Relaxed surfaces of In3Se (R-3m)

Miller indices refer to the conventional cell with roughly a = 4.0 Å, c = 24.5 Å. A slab's termination, or an adsorbate's site, needn't be the most stable one. Unless it was free, the lattice is the bulk crystal's, which may come from another functional.

A (10-14) slab (9 In and 3 Se atoms), relaxed in RPBE:
12
Lattice="4.0734 0 0 0 9.5058 0 0 0 20.6979" pbc="T T F"
In 0 7.108 7.127
Se 2.037 9.283 7.052
In 0 1.874 7.462
In 2.037 4.611 7.71
In 2.037 8.619 9.879
Se 0 1.262 10.349
In 0 6.015 10.349
In 2.037 3.411 10.819
In 2.037 7.419 12.988
In 0 0.65 13.236
Se 2.037 2.746 13.646
In 0 4.921 13.571

A (10-14) slab with H added as an adsorbate (1 H, 18 In and 6 Se atoms), relaxed in RPBE with the first 14 atoms held:
25
Lattice="8.1468 0 0 0 9.5058 0 0 0 20.6979" pbc="T T F"
Se 2.037 9.283 5.802
Se 6.11 9.283 5.802
In 0 7.108 5.877
In 4.073 7.108 5.877
In 0 1.874 6.212
In 4.073 1.874 6.212
In 2.037 4.611 6.46
In 6.11 4.611 6.46
In 2.037 8.619 8.629
In 6.11 8.619 8.629
Se 0 1.262 9.099
Se 4.073 1.262 9.099
In 0 6.015 9.099
In 4.073 6.015 9.099
In 2.07 3.409 9.53
In 6.081 3.378 9.568
In 5.933 7.524 11.74
In 2.329 7.681 11.712
In 0.025 0.615 11.965
In 8.036 5.079 12.048
In 4.071 0.875 12.108
Se 1.936 2.913 12.33
Se 6.199 2.796 12.44
In 4.132 4.919 12.519
H 1.259 6.342 12.778

A (10-14) slab with H added as an adsorbate (1 H, 18 In and 6 Se atoms), relaxed in RPBE with the first 14 atoms held:
25
Lattice="8.1468 0 0 0 9.5058 0 0 0 20.6979" pbc="T T F"
Se 2.037 9.283 5.802
Se 6.11 9.283 5.802
In 0 7.108 5.877
In 4.073 7.108 5.877
In 0 1.874 6.212
In 4.073 1.874 6.212
In 2.037 4.611 6.46
In 6.11 4.611 6.46
In 2.037 8.619 8.629
In 6.11 8.619 8.629
Se 0 1.262 9.099
Se 4.073 1.262 9.099
In 0 6.015 9.099
In 4.073 6.015 9.099
In 2.021 3.379 9.603
In 6.101 3.422 9.595
In 2.255 6.97 11.576
In 5.893 7.36 11.73
In 7.986 0.493 11.961
In 4.061 0.715 12.043
H 1.676 8.783 11.964
In 8.058 5.021 12.315
Se 1.918 2.759 12.379
Se 6.077 2.899 12.415
In 3.979 4.735 13.221

A (10-14) slab with OH added as an adsorbate (1 H, 18 In, 1 O and 6 Se atoms), relaxed in RPBE with the first 14 atoms held:
26
Lattice="8.1468 0 0 0 9.5058 0 0 0 20.6979" pbc="T T F"
Se 2.037 9.283 5.802
Se 6.11 9.283 5.802
In 0 7.108 5.877
In 4.073 7.108 5.877
In 0 1.874 6.212
In 4.073 1.874 6.212
In 2.037 4.611 6.46
In 6.11 4.611 6.46
In 2.037 8.619 8.629
In 6.11 8.619 8.629
Se 0 1.262 9.099
Se 4.073 1.262 9.099
In 0 6.015 9.099
In 4.073 6.015 9.099
In 2.037 3.415 9.567
In 6.093 3.395 9.657
In 1.484 7.635 11.613
In 6.25 7.325 11.708
In 4.038 0.488 11.938
In 8.139 0.869 12.03
In 4.11 5.05 12.343
Se 6.013 2.592 12.446
Se 2.086 2.809 12.376
In 0.009 4.763 13.333
O 2.265 6.302 13.312
H 2.536 6.823 14.09

A (10-14) slab with OH added as an adsorbate (1 H, 18 In, 1 O and 6 Se atoms), relaxed in RPBE with the first 14 atoms held:
26
Lattice="8.1468 0 0 0 9.5058 0 0 0 20.6979" pbc="T T F"
Se 2.037 9.283 5.802
Se 6.11 9.283 5.802
In 0 7.108 5.877
In 4.073 7.108 5.877
In 0 1.874 6.212
In 4.073 1.874 6.212
In 2.037 4.611 6.46
In 6.11 4.611 6.46
In 2.037 8.619 8.629
In 6.11 8.619 8.629
Se 0 1.262 9.099
Se 4.073 1.262 9.099
In 0 6.015 9.099
In 4.073 6.015 9.099
In 1.987 3.37 9.624
In 6.135 3.403 9.555
In 5.85 7.437 11.791
In 8.043 0.394 11.996
In 4.308 0.806 12.065
In 0.668 6.064 12.235
In 3.722 5.068 12.254
O 1.374 8.187 12.257
Se 1.878 2.426 12.404
Se 5.829 3.192 12.363
H 2.269 8.342 12.609
In 8.113 3.706 14.283

A (10-14) slab (18 In and 6 Se atoms), relaxed in RPBE with the first 14 atoms held:
24
Lattice="8.1468 0 0 0 9.5058 0 0 0 20.6979" pbc="T T F"
Se 2.037 9.283 5.802
Se 6.11 9.283 5.802
In 0 7.108 5.877
In 4.073 7.108 5.877
In 0 1.874 6.212
In 4.073 1.874 6.212
In 2.037 4.611 6.46
In 6.11 4.611 6.46
In 2.037 8.619 8.629
In 6.11 8.619 8.629
Se 0 1.262 9.099
Se 4.073 1.262 9.099
In 0 6.015 9.099
In 4.073 6.015 9.099
In 2.037 3.4 9.556
In 6.11 3.4 9.558
In 2.028 7.505 11.776
In 6.117 7.499 11.767
In 0.003 0.697 11.995
In 4.075 0.684 11.987
In 0.004 4.975 12.275
In 4.075 4.99 12.253
Se 2.054 2.79 12.374
Se 6.1 2.786 12.375

A (11-26) slab (42 In and 14 Se atoms), relaxed in r2SCAN+rVV10 with the first 20 atoms held:
56
Lattice="8.9977 0 0 -3.4564 13.2156 0 0 0 26.6443" pbc="T T F"
In 1.446 0.378 11.503
In -0.282 6.986 11.503
In 6.18 0.44 11.626
In 4.452 7.047 11.626
In 2.085 5.252 12.443
Se 6.584 5.252 12.443
In 0.357 11.86 12.443
Se 4.855 11.86 12.443
In -0.282 3.456 13.26
In -2.01 10.064 13.26
In 4.452 3.518 13.384
In 2.724 10.125 13.384
In 2.085 1.722 14.201
Se 6.584 1.722 14.201
In 0.357 8.33 14.201
Se 4.855 8.33 14.201
In 6.987 6.534 15.018
In 5.259 13.142 15.018
In 2.724 6.595 15.142
In 0.995 13.203 15.142
Se 1.262 2.554 7.275
In 3.313 9.279 7.473
In 6.293 7.894 8.048
In 0.532 8.116 7.962
In 8.132 1.036 8.168
In 3.104 0.884 8.279
In 2.167 12.389 8.704
In 3.372 6.34 8.822
Se -0.749 5.701 9.016
Se -2.363 12.255 8.995
In 1.49 4.043 9.524
In 5.853 4.495 9.763
In -0.232 10.541 9.759
In 4.48 10.62 9.937
In 3.922 2.345 10.707
In 2.116 8.713 10.709
Se 8.389 2.162 10.8
Se 6.571 8.754 10.785
Se 4.779 4.811 15.845
In 0.248 4.628 15.937
Se 3.14 11.435 15.859
In -1.402 11.477 15.935
In 5.231 9.569 16.707
In 7.314 2.479 16.882
In 0.945 9.648 16.885
In 2.68 2.931 17.121
Se 4.918 1.273 17.628
Se 3.076 7.935 17.649
In 0.797 0.634 17.822
In -1.454 7.8 17.94
In 1.066 6.09 18.365
In 5.035 5.938 18.476
In 3.418 12.295 18.596
In 0.181 12.074 18.683
In -2.6 10.91 19.171
Se 2.907 4.42 19.369

A (01-18) slab (21 In and 7 Se atoms), relaxed in r2SCAN+rVV10:
28
Lattice="3.9433 0 0 0 11.9649 0 0 0 27.8375" pbc="T T F"
In 0 6.731 7.195
Se 0 0.999 7.309
In 0 9.998 7.276
In 0 3.762 7.357
In 1.972 1.115 9.217
Se 1.972 10.102 9.465
In 1.972 4.217 9.612
In 1.972 7.262 9.594
In 0 1.601 11.597
In 0 10.497 11.566
In 0 4.715 11.829
Se 0 7.597 11.774
In 1.972 7.869 13.85
Se 1.972 4.951 13.919
In 1.972 10.933 13.919
In 1.972 2.033 13.988
In 0 5.187 16.009
Se 0 2.304 16.064
In 0 8.301 16.24
In 0 11.37 16.272
In 1.972 2.64 18.243
In 1.972 5.685 18.225
Se 1.972 11.765 18.373
In 1.972 8.787 18.62
In 0 6.139 20.481
Se 0 8.903 20.528
In 0 3.171 20.642
In 0 11.869 20.562

A (0 1 -1 17) slab (54 In and 18 Se atoms), relaxed in r2SCAN+rVV10 with the first 30 atoms held:
72
Lattice="3.9433 0 0 0 41.6999 0 0 0 25.7799" pbc="T T F"
In 1.972 17.397 10.792
In 0 38.246 10.792
In 0 11.341 10.983
In 1.972 32.191 10.983
In 1.972 5.285 11.175
In 0 26.135 11.175
Se 1.972 20.181 11.619
Se 0 41.031 11.619
In 0 14.227 12.063
In 1.972 35.077 12.063
In 1.972 8.171 12.254
In 0 29.021 12.254
In 0 2.116 12.446
In 1.972 22.966 12.446
Se 0 17.011 12.89
Se 1.972 37.861 12.89
In 1.972 11.057 13.334
In 0 31.907 13.334
In 0 5.002 13.525
In 1.972 25.852 13.525
In 0 19.796 13.717
In 1.972 40.646 13.717
Se 1.972 13.842 14.161
Se 0 34.692 14.161
In 0 7.888 14.605
In 1.972 28.737 14.605
In 1.972 1.832 14.797
In 0 22.682 14.797
In 1.972 16.626 14.988
In 0 37.476 14.988
In 1.972 34.175 7.344
In 0 13.682 7.368
In 1.972 37.056 7.848
Se 1.972 9.023 7.947
Se 0 29.769 7.948
In 0 39.401 7.909
In 0 3.009 8.23
In 0 16.707 8.272
In 1.972 23.836 8.268
In 1.972 11.576 8.676
In 0 32.323 8.693
Se 0 5.706 9.361
Se 1.972 26.543 9.372
In 0 20.466 9.45
In 1.972 41.419 9.48
In 0 8.472 9.719
In 1.972 14.519 9.726
In 1.972 29.306 9.719
In 0 35.395 9.704
Se 1.972 2.47 10.38
Se 0 23.321 10.413
Se 0 10.702 15.367
Se 1.972 31.553 15.4
In 1.972 4.717 16.06
In 1.972 19.504 16.054
In 0 25.551 16.061
In 0 40.327 16.076
In 0 13.556 16.33
In 1.972 34.304 16.3
Se 1.972 7.48 16.408
Se 0 28.317 16.419
In 0 1.7 17.087
In 1.972 22.447 17.104
In 1.972 10.187 17.511
In 0 17.316 17.508
In 0 31.014 17.55
Se 0 4.254 17.831
Se 1.972 25 17.832
In 0 36.322 17.87
In 1.972 38.667 17.932
In 0 20.341 18.412
In 1.972 41.547 18.436

A (2 1 -3 13) slab (30 In and 10 Se atoms), relaxed in r2SCAN+rVV10 with the first 16 atoms held:
40
Lattice="9.8238 0 0 2.3743 10.1593 0 0 0 24.4698" pbc="T T F"
Se 4.12 8.221 10.311
In 6.865 9.11 10.653
In 9.824 9.949 10.835
In 0.585 0.629 11.017
Se 3.329 1.518 11.359
In 6.073 2.407 11.7
In 9.032 3.246 11.882
In 2.168 4.085 12.064
Se 4.912 4.974 12.406
In 7.656 5.864 12.747
In 10.615 6.703 12.929
In 3.751 7.542 13.111
Se 6.495 8.431 13.453
In 9.239 9.32 13.794
In 0 0 13.976
In 2.959 0.839 14.158
Se 11.506 8.032 7.238
In 4.249 8.941 7.509
In 7.386 9.276 7.651
In 7.989 0.186 7.951
Se 0.882 1.363 8.281
In 3.651 2.009 8.583
In 6.698 2.916 8.652
In 9.641 3.88 9.063
Se 2.55 4.67 9.283
In 8.229 6.628 9.468
In 5.248 5.584 9.617
In 11.217 7.265 9.848
Se 5.676 1.794 14.43
In 8.345 2.774 14.785
In 1.517 3.368 15.18
In 4.475 4.602 15.263
Se 7.267 5.254 15.571
In 10.037 6.176 15.83
In 2.987 7.589 16.105
In 6.17 7.868 16.232
Se 8.862 8.7 16.533
In 8.785 0.51 16.844
In 2.046 0.332 16.966
In 5.245 1.117 17.211

A (2 1 -3 10) slab (60 In and 20 Se atoms), relaxed in r2SCAN+rVV10 with the first 28 atoms held:
80
Lattice="10.4331 0 0 2.9809 17.7467 0 0 0 25.6287" pbc="T T F"
In 5.962 7.475 11.055
In 7.452 16.348 11.055
In 5.217 3.276 11.187
In 6.707 12.15 11.187
In 6.707 0.626 11.685
Se 7.452 5.063 11.685
In 8.197 9.499 11.685
Se 8.943 13.936 11.685
In 9.688 6.849 12.184
In 11.178 15.722 12.184
In 8.943 2.65 12.316
In 10.433 11.524 12.316
In 0 0 12.814
Se 0.745 4.437 12.814
In 1.49 8.873 12.814
Se 2.236 13.31 12.814
In 2.981 6.223 13.313
In 4.471 15.096 13.313
In 2.236 2.025 13.445
In 3.726 10.898 13.445
Se 4.471 3.811 13.943
In 5.217 8.247 13.943
Se 5.962 12.684 13.943
In 6.707 17.121 13.943
In 6.707 5.597 14.442
In 8.197 14.47 14.442
In 5.962 1.399 14.574
In 7.452 10.272 14.574
Se 3.028 7.585 7.255
In 3.268 11.613 7.449
In 3.043 0.051 7.866
In 4.395 5.305 7.856
In 5.088 9.18 7.912
In 5.772 13.884 7.924
In 5.254 2.342 8.263
Se 6.728 6.922 8.332
In 7.349 11.222 8.272
Se 8.05 15.796 8.361
In 10.18 17.656 8.825
In 8.037 4.472 8.937
In 8.953 8.705 8.921
In 9.626 13.42 8.918
In 11.243 10.762 9.343
In 9.577 1.832 9.431
Se 10.333 6.277 9.469
Se 11.875 15.251 9.484
In 2.171 8.057 9.796
In 3.666 17.017 9.892
In 1.396 3.914 10.043
In 2.938 12.969 10.127
In 3.034 1.309 10.648
In 4.406 10.183 10.629
Se 3.712 5.699 10.66
Se 5.214 14.612 10.673
Se 8.182 3.251 14.996
In 8.989 7.555 14.993
Se 9.694 12.021 14.999
In 10.387 16.455 15.048
In 9.799 0.854 15.595
In 10.503 4.921 15.58
In 11.966 13.712 15.643
In 11.225 9.612 15.856
Se 1.535 2.554 16.198
In 2.288 6.963 16.212
Se 3.054 11.384 16.16
In 3.612 15.907 16.228
In 5.259 13.24 16.64
In 3.066 0.128 16.734
In 3.848 4.291 16.715
In 4.562 8.937 16.764
Se 5.279 1.877 17.26
Se 6.637 10.791 17.281
In 7.579 15.267 17.323
In 6.216 6.358 17.415
In 8.271 8.532 17.698
In 7.8 0.345 17.818
In 7.608 3.583 17.826
In 9.017 12.343 17.823
In 10.608 15.075 18.011
Se 10.356 10.028 18.41

A (2 1 -3 13) slab (60 In and 20 Se atoms), relaxed in r2SCAN+rVV10 with the first 30 atoms held:
80
Lattice="10.4331 0 0 -4.4713 19.1322 0 0 0 24.8113" pbc="T T F"
In 8.197 4.955 10.653
In 5.962 14.521 10.653
In 9.688 2.264 10.835
In 7.452 11.83 10.835
In -1.49 9.139 11.017
In -3.726 18.706 11.017
Se 0 6.67 11.359
Se -2.236 16.236 11.359
In 1.49 4.2 11.7
In -0.745 13.766 11.7
In 2.981 1.509 11.882
In 0.745 11.075 11.882
In 2.236 8.385 12.064
In 0 17.951 12.064
Se 3.726 5.915 12.406
Se 1.49 15.481 12.406
In 5.217 3.445 12.747
In 2.981 13.012 12.747
In 6.707 0.755 12.929
In 4.471 10.321 12.929
In 5.962 7.63 13.111
In 3.726 17.196 13.111
Se 7.452 5.16 13.453
Se 5.217 14.726 13.453
In 8.943 2.691 13.794
In 6.707 12.257 13.794
In 0 0 13.976
In -2.236 9.566 13.976
In -0.745 6.875 14.158
In -2.981 16.441 14.158
Se 5.985 9.685 7.233
In 7.397 7.348 7.581
In 5.111 16.932 7.555
In 6.524 13.974 7.719
In 8.575 4.363 7.76
In 9.499 1.333 7.877
In -2.468 11.297 7.975
Se -0.731 8.966 8.25
Se -3.016 18.488 8.286
In 0.636 6.455 8.577
In -0.186 13.266 8.646
In -1.661 16.064 8.596
In 1.544 3.419 8.689
In 3.654 1.08 9.011
In 1.436 10.614 9.036
Se 0.678 17.7 9.222
Se 2.905 8.193 9.305
In 4.245 5.627 9.549
In 6.055 2.999 9.588
In 2.121 15.262 9.587
In 3.814 12.57 9.669
In 5.172 9.841 9.835
In 7.352 0.26 9.982
Se 6.671 7.435 10.397
Se 4.433 16.957 10.387
Se 0.783 4.439 14.425
Se -1.454 13.961 14.415
In 2.335 2.005 14.829
In 0.044 11.555 14.976
In 1.402 8.826 15.143
In 3.096 6.135 15.225
In -0.839 18.398 15.223
In 0.971 15.77 15.262
Se 2.312 13.203 15.506
Se 4.538 3.696 15.589
In 6.034 1.184 15.801
In 3.781 10.782 15.776
In 3.673 17.978 16.122
In 6.877 5.332 16.215
In 5.402 8.13 16.165
In 4.58 14.941 16.234
Se 8.233 2.908 16.525
Se 5.948 12.43 16.561
In 7.684 10.099 16.836
In 0.189 0.931 16.934
In -1.307 7.422 17.092
In -3.358 17.033 17.051
In -2.18 14.048 17.23
In 0.106 4.464 17.256
Se -0.768 11.712 17.578

A (0 1 -1 11) slab (42 In and 14 Se atoms), relaxed in r2SCAN+rVV10:
56
Lattice="7.8867 0 0 1.9717 14.7316 0 0 0 26.933" pbc="T T F"
Se 7.937 6.564 7.277
In 3.975 8.023 7.727
In 7.071 12.074 7.702
In 7.987 9.151 8.066
In 4.045 11.24 8.083
In 2.01 0.416 8.575
In 5.797 0.503 8.594
Se 1.963 3.327 9.063
Se 5.914 3.377 9.097
In 1.912 6.143 9.19
In 6.078 6.175 9.202
In 9.43 12.296 9.86
In 5.696 9.18 10.047
In 2.371 9.318 10.048
In 5.842 12.27 10.542
Se 7.854 0.308 10.752
Se 3.919 0.374 10.866
In 7.898 3.249 10.976
In 3.919 3.322 10.968
In 3.952 6.315 11.562
In 7.936 6.312 11.661
In 7.964 9.287 12.111
In 3.989 9.279 12.525
Se 3.888 12.184 12.524
Se 7.888 12.155 12.465
In 1.856 0.303 12.903
In 5.958 0.302 12.876
In 1.993 3.343 13.468
In 5.893 3.334 13.466
In 6.031 6.373 14.03
In 1.929 6.375 14.057
Se 5.971 9.224 14.409
In 5.869 12.129 14.408
Se 1.97 9.253 14.468
In 1.895 12.121 14.822
In 7.838 0.365 15.272
In 3.934 0.361 15.371
In 3.968 3.355 15.965
In 7.876 3.428 15.957
Se 3.968 6.302 16.067
Se 7.92 6.369 16.181
In 4.017 9.138 16.391
In 7.487 12.091 16.885
In 4.162 12.228 16.886
In 8.315 9.113 17.073
In 1.809 0.502 17.731
In 5.974 0.533 17.743
Se 1.973 3.3 17.836
Se 5.924 3.35 17.87
In 2.09 6.173 18.339
In 5.877 6.26 18.358
In 5.814 10.169 18.85
In 1.872 12.258 18.867
In 2.787 9.334 19.231
In 5.884 13.385 19.206
Se 7.837 0.113 19.656

A (2 1 -3 13) slab (30 In and 10 Se atoms), relaxed in r2SCAN+rVV10 with the first 14 atoms held:
40
Lattice="9.8238 0 0 2.3743 10.1593 0 0 0 24.6292" pbc="T T F"
In 5.334 1.049 10.493
Se 8.078 1.939 10.835
In 0.998 2.828 11.176
In 3.957 3.667 11.359
In 6.917 4.506 11.541
Se 9.661 5.395 11.882
In 2.581 6.285 12.224
In 5.54 7.124 12.406
In 8.499 7.963 12.588
Se 11.243 8.852 12.929
In 4.164 9.741 13.271
In 4.749 0.421 13.453
In 7.708 1.26 13.635
Se 0.628 2.149 13.976
In 0.384 0.179 7.402
In 5.817 10.065 7.515
Se 5.608 1.735 7.793
In 8.295 2.565 8.069
In 1.675 3.081 8.195
In 4.52 4.153 8.499
Se 7.275 5.141 8.742
In 10.034 5.908 9.096
In 3.23 6.946 9.176
In 6.187 7.712 9.472
Se 8.892 8.579 9.871
In 11.531 9.494 10.159
In 2.327 0.316 10.375
In 3.323 3.119 14.371
In 6.339 3.773 14.395
In 9.33 4.781 14.67
Se 2.204 5.692 14.979
In 4.944 6.48 15.337
In 7.865 7.427 15.607
In 10.888 8.401 15.725
Se 3.839 9.081 16.022
In 4.191 0.011 16.341
In 7.073 1.193 16.626
In 0.375 1.474 16.779
Se 3.08 2.388 17.035
In 5.497 3.908 17.318

A (01-15) slab (36 In and 12 Se atoms), relaxed in r2SCAN+rVV10:
48
Lattice="3.9433 0 0 0 19.2479 0 0 0 30.8627" pbc="T T F"
In 0 19.081 7.374
In 1.972 6.665 7.812
In 0 16.156 7.877
Se 1.972 3.897 8.609
Se 0 13.463 8.58
In 0 10.687 9.327
In 1.972 1.175 9.381
In 1.972 17.342 9.946
In 0 7.688 10.043
In 0 4.627 10.35
In 1.972 14.242 10.331
Se 0 1.834 11.412
Se 1.972 11.412 11.365
In 1.972 8.678 12.127
In 0 18.296 12.06
In 1.972 5.601 12.547
In 0 15.23 12.552
In 1.972 2.603 13.349
In 0 12.199 13.3
Se 1.972 19.039 14.13
Se 0 9.46 14.176
In 0 6.569 14.729
In 1.972 16.204 14.798
In 1.972 13.18 15.401
In 0 3.574 15.462
In 0 0.55 16.065
In 1.972 10.185 16.134
Se 1.972 7.293 16.687
Se 0 16.962 16.732
In 0 14.151 17.513
In 1.972 4.554 17.563
In 1.972 1.523 18.31
In 0 11.153 18.316
In 0 8.076 18.736
In 1.972 17.706 18.803
Se 0 5.342 19.497
Se 1.972 14.919 19.45
In 0 2.512 20.532
In 1.972 12.126 20.513
In 1.972 9.065 20.82
In 0 18.659 20.917
In 1.972 6.066 21.536
In 0 15.579 21.482
Se 1.972 3.291 22.283
Se 0 12.857 22.253
In 1.972 0.598 22.986
In 0 10.089 23.051
In 1.972 16.921 23.488

A (11-26) slab (21 In and 7 Se atoms), relaxed in r2SCAN+rVV10:
28
Lattice="6.8301 0 0 2.2767 8.7049 0 0 0 26.5209" pbc="T T F"
In 4.539 6.994 7.245
Se 6.841 8.554 8.045
In 5.25 4.013 8.094
In 6.701 1.526 8.968
In 7.63 6.093 8.996
In 2.362 3.418 9.335
Se 3.332 7.718 9.782
In 3.385 0.638 10.42
In 4.593 5.307 10.751
In 5.629 2.52 11.544
Se 6.802 6.904 11.647
In 1.222 4.323 12.219
In 2.28 8.452 12.326
In 2.277 1.559 13.26
Se 3.415 5.912 13.26
In 4.55 3.371 14.195
In 5.608 7.501 14.301
Se 6.858 4.92 14.874
In 5.754 0.599 14.977
In 2.237 6.516 15.77
In 1.168 2.481 16.101
Se 3.498 4.106 16.739
In 4.468 8.406 17.186
In 6.03 5.731 17.525
In 4.682 1.593 17.553
In 8.41 7.811 18.427
Se 6.819 3.27 18.476
In 2.291 4.83 19.275

A (22-49) slab (72 In and 24 Se atoms), relaxed in r2SCAN+rVV10 with the first 38 atoms held:
96
Lattice="13.6601 0 0 1.1383 16.6098 0 0 0 25.3945" pbc="T T F"
In 4.553 9.192 10.673
In 11.383 9.192 10.673
In 1.138 15.206 10.855
In 7.968 15.206 10.855
In 3.415 4.609 11.037
In 10.245 4.609 11.037
Se 6.83 10.878 11.315
Se 13.66 10.878 11.315
In 2.277 0.536 11.594
In 9.107 0.536 11.594
In 5.692 6.55 11.776
In 12.522 6.55 11.776
In 2.277 12.563 11.958
In 9.107 12.563 11.958
Se 4.553 2.222 12.237
Se 11.383 2.222 12.237
In 1.138 8.49 12.515
In 7.968 8.49 12.515
In 4.553 14.503 12.697
In 11.383 14.503 12.697
In 6.83 3.907 12.879
In 13.66 3.907 12.879
Se 3.415 10.175 13.158
Se 10.245 10.175 13.158
In 6.83 16.444 13.437
In 13.66 16.444 13.437
In 2.277 5.847 13.618
In 9.107 5.847 13.618
In 5.692 11.861 13.8
In 12.522 11.861 13.8
Se 1.138 1.519 14.079
Se 7.968 1.519 14.079
In 4.553 7.788 14.358
In 11.383 7.788 14.358
In 1.138 13.801 14.54
In 7.968 13.801 14.54
In 3.415 3.205 14.721
In 10.245 3.205 14.721
In 14.106 16.162 7.456
In 3.54 6.047 7.586
Se 13.766 12.348 7.643
Se 6.968 12.384 7.634
In 10.59 6.196 7.715
In 2.015 1.854 7.902
In 8.992 1.989 7.889
In 0.424 4.576 8.022
In 7.129 4.511 8.081
In 2.212 13.82 8.436
In 9.062 13.835 8.445
Se 4.386 3.468 8.523
Se 11.288 3.564 8.538
In 6.103 7.356 8.767
In 13.157 7.423 8.823
In 1.023 10.081 8.798
In 7.861 10.068 8.796
In 11.244 15.905 8.776
In 4.39 15.862 8.886
Se 3.426 11.484 9.516
Se 10.261 11.535 9.549
In 5.587 1.219 9.772
In 12.485 1.359 9.841
In 5.678 13.246 9.876
In 12.522 13.286 9.897
In 8.906 7.246 9.997
In 2.243 7.251 10.076
Se 1.1 2.939 10.486
Se 7.924 2.914 10.479
Se 6.875 9.483 14.915
Se 13.699 9.458 14.909
In 12.556 5.146 15.318
In 5.893 5.151 15.398
In 3.415 15.721 15.498
In 10.259 15.761 15.518
In 2.313 11.038 15.553
In 9.212 11.178 15.622
Se 4.537 0.862 15.845
Se 11.372 0.913 15.879
In 11.547 13.145 16.509
In 6.937 2.329 16.598
In 13.776 2.316 16.597
In 1.642 4.974 16.572
In 8.695 5.041 16.628
In 4.693 13.102 16.618
Se 3.51 8.833 16.857
Se 10.413 8.929 16.871
In 6.875 15.172 16.949
In 13.725 15.187 16.959
In 7.669 7.886 17.313
In 0.714 7.821 17.372
In 5.807 10.408 17.505
In 12.783 10.543 17.492
In 4.208 6.201 17.679
Se 1.032 0.049 17.752
Se 7.83 0.013 17.761
In 11.259 6.35 17.809
In 1.831 12.845 17.939

A (0 2 -2 13) slab (54 In and 18 Se atoms), relaxed in r2SCAN+rVV10:
72
Lattice="3.9433 0 0 0 42.8903 0 0 0 25.4623" pbc="T T F"
In 1.972 18.36 7.27
In 0 42.818 7.295
In 0 39.844 7.556
Se 1.972 15.573 7.814
Se 0 37.105 7.894
In 1.972 12.679 7.961
In 0 34.165 7.98
In 1.972 9.4 8.417
In 0 30.911 8.37
In 0 27.994 8.916
In 1.972 6.47 8.964
Se 0 25.241 9.057
Se 1.972 3.7 9.218
In 0 22.269 9.281
In 1.972 0.835 9.544
In 0 16.085 9.611
In 0 19.155 9.582
In 1.972 37.578 9.728
In 1.972 40.669 9.748
Se 0 13 10.124
Se 1.972 34.477 10.13
In 0 10.248 10.687
In 1.972 31.707 10.674
In 1.972 25.588 10.923
In 0 4.146 11.086
In 0 7.229 11.148
In 1.972 28.668 11.123
Se 1.972 22.678 11.379
Se 0 1.259 11.62
In 1.972 19.859 11.758
In 1.972 16.771 11.972
In 0 41.32 11.961
In 1.972 13.659 12.121
In 0 38.222 12.12
In 0 35.089 12.15
Se 1.972 10.782 12.731
Se 0 32.227 12.731
In 1.972 7.905 13.341
In 0 26.232 13.342
In 0 29.364 13.312
In 1.972 4.792 13.49
In 0 23.133 13.501
In 1.972 1.704 13.704
Se 0 20.304 13.842
Se 1.972 41.775 14.083
In 0 14.334 14.315
In 1.972 35.785 14.34
In 0 17.417 14.376
In 1.972 38.865 14.539
In 0 11.315 14.775
In 1.972 32.747 14.788
Se 0 8.563 15.339
Se 1.972 29.976 15.333
In 1.972 23.785 15.714
In 1.972 26.875 15.734
In 0 2.408 15.881
In 0 5.478 15.851
In 1.972 20.728 15.918
Se 1.972 17.863 16.245
In 0 42.184 16.181
Se 0 39.213 16.406
In 1.972 15.093 16.498
In 0 36.459 16.546
In 1.972 12.163 17.046
In 0 33.543 17.092
In 1.972 8.884 17.501
In 0 30.288 17.482
Se 1.972 5.99 17.648
Se 0 27.349 17.569
In 0 24.609 17.906
In 1.972 3.203 18.192
In 0 21.635 18.168

A (1 2 -3 17) slab (36 In and 12 Se atoms), relaxed in r2SCAN+rVV10 with the first 19 atoms held:
48
Lattice="10.4331 0 0 3.7261 10.6641 0 0 0 25.4703" pbc="T T F"
In 8.943 10.109 10.786
In 9.688 7.123 10.927
In 10.433 4.136 11.069
Se 0.745 1.348 11.397
In 5.217 9.224 11.725
In 5.962 6.238 11.867
In 6.707 3.251 12.008
Se 7.452 0.463 12.336
In 11.924 8.339 12.664
In 2.236 5.352 12.806
In 2.981 2.366 12.947
Se 7.452 10.242 13.275
In 8.197 7.454 13.604
In 8.943 4.467 13.745
In 9.688 1.48 13.887
Se 3.726 9.356 14.215
In 4.471 6.568 14.543
In 5.217 3.582 14.684
In 5.962 0.595 14.826
In 3.46 7.143 6.911
In 3.978 10.012 7.59
Se 5.191 5.01 7.687
In 5.935 2.238 7.986
In 10.527 9.751 8.066
In 11.226 6.78 8.307
Se 1.434 4.015 8.719
In 2.201 1.354 8.935
In 6.625 8.897 8.988
In 7.259 5.959 9.224
Se 8.15 3.22 9.582
In 8.907 0.474 9.849
In 3.654 5.063 9.988
In 3.027 8.076 10.056
Se 4.45 2.224 10.505
Se 10.474 8.528 15.114
In 1.438 2.685 15.453
In 11.262 5.723 15.589
In 6.025 10.283 15.835
Se 6.742 7.427 15.999
In 7.672 4.736 16.388
In 12.747 9.32 16.73
In 9.021 1.715 16.905
Se 3.09 6.597 16.92
In 3.52 3.813 17.366
In 6.092 2.179 17.566
In 8.922 8.521 17.664
Se 9.747 5.688 17.867
In 11.099 3.25 18.473
